Relaxed structures: Im-3m Li(100) on F-43m GaN(110)

6 cells of Li(100) on 5 of GaN(110), with [02-1] along [1-11]; the film is strained by +2.3% and −3.5% in the plane and +1.5% along its normal. The learned potential PET-MAD placed the film on the substrate, for up to three pairs of terminations. DFT then relaxed up to 6 Å on each side of the interface, with the rest of the substrate held and the rest of the film rigid, and the same atoms of each slab alone.

The interface (Ga60Li42N60), relaxed in r2SCAN+rVV10:
162
Lattice="-6.359 4.4965 0 -3.1795 -8.993 0 0 0 43.2" pbc="T T F"
N -6.356 -5.631 7.279
N -3.177 -5.631 7.279
N -6.356 -1.135 7.279
N -3.177 -1.135 7.279
N -6.356 3.362 7.279
Ga -4.767 -6.527 7.507
Ga -7.947 -2.031 7.507
Ga -4.767 -2.031 7.507
Ga -1.588 -2.031 7.507
Ga -4.767 2.466 7.507
Ga -3.178 -8.978 8.837
Ga -6.357 -4.481 8.837
Ga -3.178 -4.481 8.837
Ga -6.357 0.015 8.837
Ga -3.178 0.015 8.837
N -7.947 -3.381 8.877
N -4.768 -3.381 8.877
N -1.588 -3.381 8.877
N -4.768 1.116 8.877
N -1.588 1.116 8.877
Ga -4.768 -6.735 10.489
N -6.358 -5.611 10.462
N -3.179 -5.611 10.462
Ga -7.948 -2.239 10.489
Ga -4.768 -2.239 10.489
Ga -1.589 -2.239 10.489
N -6.358 -1.115 10.462
N -3.179 -1.115 10.462
Ga -4.768 2.258 10.489
N -6.358 3.382 10.462
Ga -6.359 -4.497 12.055
Ga -3.18 -4.497 12.055
N -7.949 -3.372 12.055
N -4.769 -3.372 12.055
N -1.59 -3.372 12.055
Ga -6.359 0 12.055
Ga -3.18 0 12.055
Ga 0 0 12.055
N -4.769 1.124 12.055
N -1.59 1.124 12.055
Ga -4.769 -6.745 13.645
N -6.359 -5.621 13.645
N -3.18 -5.621 13.645
Ga -7.949 -2.248 13.645
Ga -4.769 -2.248 13.645
Ga -1.59 -2.248 13.645
N -6.359 -1.124 13.645
N -3.18 -1.124 13.645
Ga -4.769 2.248 13.645
N -6.359 3.372 13.645
Ga -6.359 -4.497 15.234
Ga -3.18 -4.497 15.234
N -7.949 -3.372 15.234
N -4.769 -3.372 15.234
N -1.59 -3.372 15.234
Ga -6.359 0 15.234
Ga -3.18 0 15.234
Ga 0 0 15.234
N -4.769 1.124 15.234
N -1.59 1.124 15.234
Ga -4.769 -6.745 16.824
N -6.359 -5.621 16.824
N -3.18 -5.621 16.824
Ga -7.949 -2.248 16.824
Ga -4.769 -2.248 16.824
Ga -1.59 -2.248 16.824
N -6.359 -1.124 16.824
N -3.18 -1.124 16.824
Ga -4.769 2.248 16.824
N -6.359 3.372 16.824
Ga -6.359 -4.497 18.414
Ga -3.18 -4.497 18.414
N -7.949 -3.372 18.414
N -4.769 -3.372 18.414
N -1.59 -3.372 18.414
Ga -6.359 0 18.414
Ga -3.18 0 18.414
Ga 0 0 18.414
N -4.769 1.124 18.414
N -1.59 1.124 18.414
Ga -4.771 -6.74 19.995
N -6.359 -5.617 20.012
N -3.177 -5.628 19.987
Ga -7.946 -2.252 20.003
Ga -4.77 -2.253 20.006
Ga -1.59 -2.243 19.992
N -6.356 -1.13 19.994
N -3.183 -1.125 20
Ga -4.77 2.255 19.995
N -6.362 3.376 20.004
Ga -3.191 -8.98 21.589
Ga -6.359 -4.497 21.612
Ga -3.172 -4.497 21.567
N -7.951 -3.385 21.59
N -4.766 -3.388 21.593
N -1.58 -3.381 21.562
Ga -6.351 -0.006 21.581
Ga -3.184 0.003 21.588
N -4.769 1.136 21.581
N -1.602 1.131 21.58
N -3.172 -5.64 23.121
Ga -1.585 -2.268 23.142
N -6.349 -1.163 23.134
Ga -4.774 -6.728 23.16
Ga -7.948 -2.27 23.186
Ga -4.761 -2.279 23.193
N -3.181 -1.149 23.155
Ga -4.783 2.278 23.153
N -6.378 3.393 23.196
N -6.36 -5.578 23.253
N -1.544 -3.365 24.74
N -4.808 1.184 24.745
Ga -3.243 -8.9 24.779
Ga -3.108 -4.635 24.783
N -7.982 -3.297 24.841
Ga -6.342 -0.122 24.779
Ga -3.254 -0.037 24.778
N -1.686 1.177 24.766
Ga -6.308 -4.331 24.864
N -4.66 -3.285 24.872
Li -3.258 2.295 25.286
Li -2.997 -2.315 25.417
Li -6.357 2.257 25.387
Li -3.901 -6.773 26.055
Li -7.787 -1.876 26.143
Li -5.158 -1.927 26.349
Li -8.011 -4.29 26.715
Li -4.548 -4.314 26.743
Li -1.51 -3.894 26.681
Li -4.842 0.62 26.669
Li -1.772 -0.086 26.861
Li -6.327 -6.146 28.022
Li -6.105 3.163 28.782
Li -7.037 -0.887 28.944
Li -3.642 -6.989 29.029
Li -2.828 -2.512 28.995
Li -5.93 -3.645 29.179
Li -3.978 0.309 29.262
Li -6.485 -6.258 30.969
Li -3.305 -4.759 30.969
Li -8.075 -3.26 30.969
Li -4.895 -1.762 30.969
Li -1.715 -0.263 30.969
Li -6.485 1.236 30.969
Li -4.103 -7.005 32.677
Li -5.692 -4.008 32.677
Li -2.513 -2.509 32.677
Li -7.282 -1.01 32.677
Li -4.103 0.489 32.677
Li -5.692 3.486 32.677
Li -6.488 -6.25 34.382
Li -3.308 -4.751 34.382
Li -8.078 -3.252 34.382
Li -4.898 -1.753 34.382
Li -1.719 -0.255 34.382
Li -6.488 1.244 34.382
Li -4.107 -6.997 36.252
Li -5.697 -4 36.252
Li -2.517 -2.501 36.252
Li -7.287 -1.002 36.252
Li -4.107 0.497 36.252
Li -5.697 3.494 36.252

The strained slab of Im-3m Li(100) alone (Li42), relaxed in r2SCAN+rVV10:
42
Lattice="-6.359 4.4965 0 -3.1795 -8.993 0 0 0 24" pbc="T T F"
Li -4.125 -7.053 6.716
Li -5.715 -4.055 6.716
Li -2.535 -2.556 6.716
Li -7.305 -1.057 6.716
Li -4.125 0.442 6.716
Li -5.715 3.439 6.716
Li -6.506 -6.305 8.587
Li -3.326 -4.806 8.587
Li -8.096 -3.307 8.587
Li -4.916 -1.809 8.587
Li -1.737 -0.31 8.587
Li -6.506 1.189 8.587
Li -4.119 -7.06 10.293
Li -5.709 -4.062 10.293
Li -2.529 -2.563 10.293
Li -7.299 -1.064 10.293
Li -4.119 0.435 10.293
Li -5.709 3.432 10.293
Li -6.502 -6.313 12.001
Li -3.323 -4.814 12.001
Li -8.092 -3.315 12.001
Li -4.912 -1.816 12.001
Li -1.733 -0.318 12.001
Li -6.502 1.181 12.001
Li -4.12 -7.06 13.709
Li -5.71 -4.062 13.709
Li -2.53 -2.564 13.709
Li -7.299 -1.065 13.709
Li -4.12 0.434 13.709
Li -5.71 3.432 13.709
Li -6.505 -6.305 15.413
Li -3.326 -4.806 15.413
Li -8.095 -3.307 15.413
Li -4.915 -1.808 15.413
Li -1.736 -0.309 15.413
Li -6.505 1.19 15.413
Li -4.125 -7.052 17.284
Li -5.714 -4.054 17.284
Li -2.535 -2.556 17.284
Li -7.304 -1.057 17.284
Li -4.125 0.442 17.284
Li -5.714 3.44 17.284
